Relaxed structures: GaAs0.0625Sb0.9375/AlAs0.125Sb0.875 on GaSb(001)

Each layer is strained to the substrate's lattice, and an alloy is one quasirandom cell.

A superlattice of the two layers (Al24As6Ga24Sb42), relaxed in r2SCAN:
96
Lattice="8.6394 0 0 0 8.6394 0 0 0 36.4519" pbc="T T T"
Ga 4.276 4.211 0.635
Ga 0.035 4.31 0.712
Ga 4.221 0.086 0.765
Ga 0.105 0.012 0.854
Sb 6.463 0.023 2.237
Sb 2.176 4.296 2.237
Sb 6.458 4.295 2.172
As 2.183 0.025 2.25
Ga 2.165 2.066 3.703
Ga 6.45 6.468 3.708
Ga 2.189 6.574 3.656
Ga 6.477 2.171 3.756
Sb 0.009 6.49 5.201
Sb 0.011 2.149 5.254
Sb 4.311 2.147 5.264
Sb 4.31 6.493 5.253
Ga 0.011 4.331 6.762
Ga 4.309 4.322 6.779
Ga 4.324 8.638 6.801
Ga 8.636 8.628 6.775
Sb 2.156 4.324 8.311
Sb 6.483 4.324 8.32
Sb 2.155 8.635 8.317
Sb 6.486 8.635 8.318
Ga 2.156 2.166 9.84
Ga 2.159 6.474 9.845
Ga 6.482 2.144 9.862
Ga 6.481 6.495 9.867
Sb 0.013 2.15 11.39
Sb 4.306 2.149 11.39
Sb 0.014 6.49 11.39
Sb 4.306 6.49 11.39
Ga 4.33 4.323 12.904
Ga 8.63 4.321 12.898
Ga 0.098 -0.001 12.951
Ga 4.222 8.636 12.956
Sb 2.156 4.324 14.398
As 2.155 8.633 14.386
Sb 6.485 8.635 14.396
Sb 6.485 4.324 14.461
Ga 2.16 2.058 15.814
Ga 2.146 6.579 15.839
Ga 6.483 2.121 15.952
Ga 6.496 6.519 15.971
Sb 0.049 2.112 17.421
Sb 4.274 2.112 17.412
Sb 4.276 6.53 17.42
Sb 0.047 6.528 17.479
Al 0.036 4.291 18.937
Al 4.284 4.319 18.889
Al 4.207 0.005 19.037
Al 0.122 0.032 19.081
Sb 6.457 4.29 20.436
As 2.187 0.032 20.519
Sb 6.463 0.026 20.483
Sb 2.184 4.302 20.501
Al 2.172 6.587 21.906
Al 2.262 2.069 22.001
Al 6.474 6.471 21.963
Al 6.366 2.163 22.061
Sb 0.009 2.149 23.474
As 4.301 2.144 23.485
Sb 0.017 6.492 23.475
Sb 4.308 6.489 23.489
Al 4.321 0.103 24.945
Al 4.305 4.212 24.929
Al 8.636 0.005 25.033
Al 0.013 4.316 25.015
Sb 2.181 0.016 26.54
Sb 6.457 0.017 26.541
Sb 2.181 4.304 26.538
Sb 6.459 4.304 26.541
Al 6.48 2.146 28.12
Al 2.161 2.164 28.103
Al 2.176 6.477 28.08
Al 6.464 6.496 28.098
Sb 0.013 2.146 29.66
Sb 4.309 2.146 29.661
Sb 0.013 6.496 29.66
Sb 4.308 6.497 29.66
Al 4.218 0.002 31.242
Al 4.328 4.322 31.178
Al 8.631 4.306 31.199
Al 0.107 0.018 31.261
As 2.178 0.026 32.692
Sb 6.467 0.02 32.698
Sb 2.174 4.305 32.717
Sb 6.464 4.296 32.769
Al 2.165 6.598 34.1
Al 2.258 2.054 34.193
Al 6.479 6.514 34.244
Al 6.359 2.118 34.33
Sb 0.034 2.112 35.701
As 4.264 2.105 35.701
Sb 0.05 6.527 35.718
Sb 4.272 6.513 35.71
